Relaxed structures: Pnma BaCO3(100) on C2/c CaAl4O7(100)

1 cell of BaCO3(100) on 1 of CaAl4O7(100), with [010] along [001]; the film is strained by +2.2% and −0.6% in the plane and −1.0% along its normal. The learned potential PET-MAD placed the film on the substrate, for up to three pairs of terminations. DFT then relaxed up to 6 Å on each side of the interface, with the rest of the substrate held and the rest of the film rigid, and the same atoms of each slab alone.

The interface (24 Al, 12 Ba, 12 C, 6 Ca and 78 O atoms), relaxed in r2SCAN+rVV10:
132
Lattice="5.441 0 0 0 8.8619 0 0 0 50.4" pbc="T T F"
O 3.194 8.642 7.115
Ca 4.058 6.538 7.529
O 3.003 4.479 7.935
O 4.976 2.255 8
Al 4.218 0.773 8.186
O 0.117 5.064 8.166
Al 1.886 8.493 8.377
Al 4.449 3.763 8.587
Al 1.705 5.212 8.792
O 2.229 6.866 8.803
O 0.091 8.486 8.834
O 2.783 0.875 9.272
O 4.25 3.864 10.427
O 1.527 4.707 10.479
Al 0.106 8.076 10.723
Al 2.832 0.796 11.009
O 4.891 6.548 11.225
Al 5.406 4.893 11.333
O 4.463 0.391 11.442
Al 2.738 3.845 11.406
O 1.686 8.389 11.409
O 2.262 2.237 11.725
Ca 0.402 1.705 12.86
O 0.402 4.14 12.86
O 3.123 4.722 12.86
Ca 3.123 7.157 12.86
O 1.822 0.466 14.271
O 4.116 2.263 14.32
Al 3.604 3.909 14.337
Al 0.884 4.953 14.337
O 1.395 6.599 14.32
O 4.542 8.396 14.271
Al 3.436 0.766 14.866
Al 0.715 8.095 14.866
O 2.036 3.926 15.229
O 4.756 4.936 15.229
O 3.329 0.505 16.634
O 0.608 8.357 16.634
Al 1.929 3.664 16.997
Al 4.649 5.197 16.997
Al 1.76 0.522 17.526
O 1.249 2.168 17.543
O 3.97 6.694 17.543
Al 4.481 8.34 17.526
O 3.543 3.965 17.591
O 0.822 4.897 17.591
O 4.962 0.291 19.003
Ca 4.962 2.726 19.003
Ca 2.242 6.136 19.003
O 2.242 8.571 19.003
O 3.161 2.185 20.232
O 0.935 4.009 20.4
O 3.68 4.904 20.381
Al 2.677 0.567 20.46
Al 5.44 8.379 20.507
O 0.486 6.721 20.599
Al 2.567 3.653 20.899
Al 5.254 5.183 21.088
O 3.881 8.537 21.384
O 1.156 0.53 21.459
O 2.58 3.601 22.649
O 5.191 4.699 22.846
Al 3.706 8.043 23.062
O 3.146 6.424 23.158
Al 0.986 0.689 23.272
Al 1.035 3.682 23.576
Al 3.499 4.807 23.7
O 5.263 8.319 23.79
O 2.484 0.07 23.952
O 0.415 2.143 23.995
Ca 1.372 6.827 24.503
O 1.928 4.62 24.75
O 4.45 5.051 25.369
C 4.312 6.21 25.962
O 3.174 6.759 26.131
Ba 4.225 0.472 26.35
O 5.379 6.795 26.369
Ba 1.524 4.657 27.223
O 1.514 0.363 27.467
C 1.515 1.615 27.731
O 2.641 2.256 27.838
O 0.396 2.258 27.853
O 3.13 5.665 29.024
C 4.242 6.339 29.041
O 5.349 5.664 29.086
O 4.237 7.612 29.056
Ba 1.516 7.756 29.925
Ba 4.239 3.234 29.965
O 1.517 3.163 30.894
O 0.39 1.241 30.986
O 2.647 1.244 30.989
C 1.518 1.876 30.98
C 4.239 6.191 32.029
O 3.11 6.824 32.018
O 5.367 6.826 32.017
O 4.241 4.913 32.099
Ba 4.24 0.342 33.027
Ba 1.518 4.775 33.087
O 1.517 0.482 34.022
C 1.518 1.76 34.086
O 0.39 2.394 34.095
O 2.647 2.392 34.094
O 3.11 5.669 35.13
O 5.368 5.672 35.131
C 4.238 6.305 35.135
O 4.237 7.583 35.191
Ba 4.237 3.294 36.132
Ba 1.519 7.723 36.19
O 1.516 3.154 37.127
O 0.39 1.241 37.193
O 2.647 1.244 37.196
C 1.518 1.876 37.187
C 4.239 6.191 38.236
O 3.11 6.824 38.225
O 5.367 6.826 38.224
O 4.241 4.913 38.306
Ba 4.239 0.343 39.215
Ba 1.52 4.775 39.336
O 1.521 0.462 40.173
C 1.521 1.754 40.233
O 0.403 2.393 40.238
O 2.638 2.394 40.232
C 4.237 6.294 41.432
O 4.235 7.587 41.439
O 3.119 5.654 41.46
O 5.356 5.657 41.451
Ba 1.517 7.82 42.304
Ba 4.241 3.144 42.407
O 0.409 1.186 43.244
O 2.636 1.183 43.228
O 1.527 3.127 43.243
C 1.523 1.846 43.263

The strained slab of Pnma BaCO3(100) alone (12 Ba, 12 C and 36 O atoms), relaxed in r2SCAN+rVV10:
60
Lattice="5.441 0 0 0 8.8619 0 0 0 30.72" pbc="T T F"
O 4.254 4.937 6.749
C 4.253 6.219 6.727
O 3.138 6.881 6.744
O 5.367 6.883 6.751
Ba 1.532 4.921 7.579
Ba 4.25 0.249 7.66
O 1.529 0.479 8.53
C 1.529 1.773 8.549
O 0.41 2.413 8.53
O 2.648 2.413 8.533
O 3.133 5.682 9.733
O 5.37 5.681 9.735
C 4.252 6.322 9.739
O 4.252 7.615 9.802
Ba 4.25 3.293 10.632
Ba 1.531 7.723 10.755
O 0.401 1.242 11.739
O 2.659 1.245 11.742
C 1.529 1.877 11.733
O 1.528 3.164 11.658
C 4.25 6.192 12.782
O 3.121 6.825 12.771
O 5.378 6.827 12.77
O 4.252 4.914 12.852
Ba 4.252 0.343 13.779
Ba 1.529 4.776 13.84
O 1.529 0.483 14.774
C 1.53 1.761 14.838
O 0.401 2.395 14.848
O 2.659 2.393 14.846
O 3.122 5.671 15.882
O 5.38 5.673 15.883
C 4.25 6.306 15.888
O 4.248 7.585 15.943
Ba 4.249 3.296 16.885
Ba 1.53 7.724 16.943
O 0.401 1.242 17.946
O 2.659 1.245 17.948
C 1.529 1.877 17.939
O 1.528 3.155 17.879
C 4.25 6.192 18.988
O 3.121 6.825 18.978
O 5.378 6.827 18.977
O 4.252 4.914 19.058
Ba 4.251 0.345 19.968
Ba 1.531 4.777 20.089
O 1.532 0.463 20.926
C 1.532 1.755 20.985
O 0.414 2.394 20.99
O 2.649 2.396 20.985
O 3.131 5.655 22.212
O 5.368 5.658 22.203
C 4.248 6.296 22.185
O 4.247 7.588 22.191
Ba 1.528 7.821 23.056
Ba 4.252 3.145 23.159
O 0.421 1.187 23.996
O 2.647 1.184 23.981
C 1.535 1.847 24.016
O 1.538 3.128 23.995
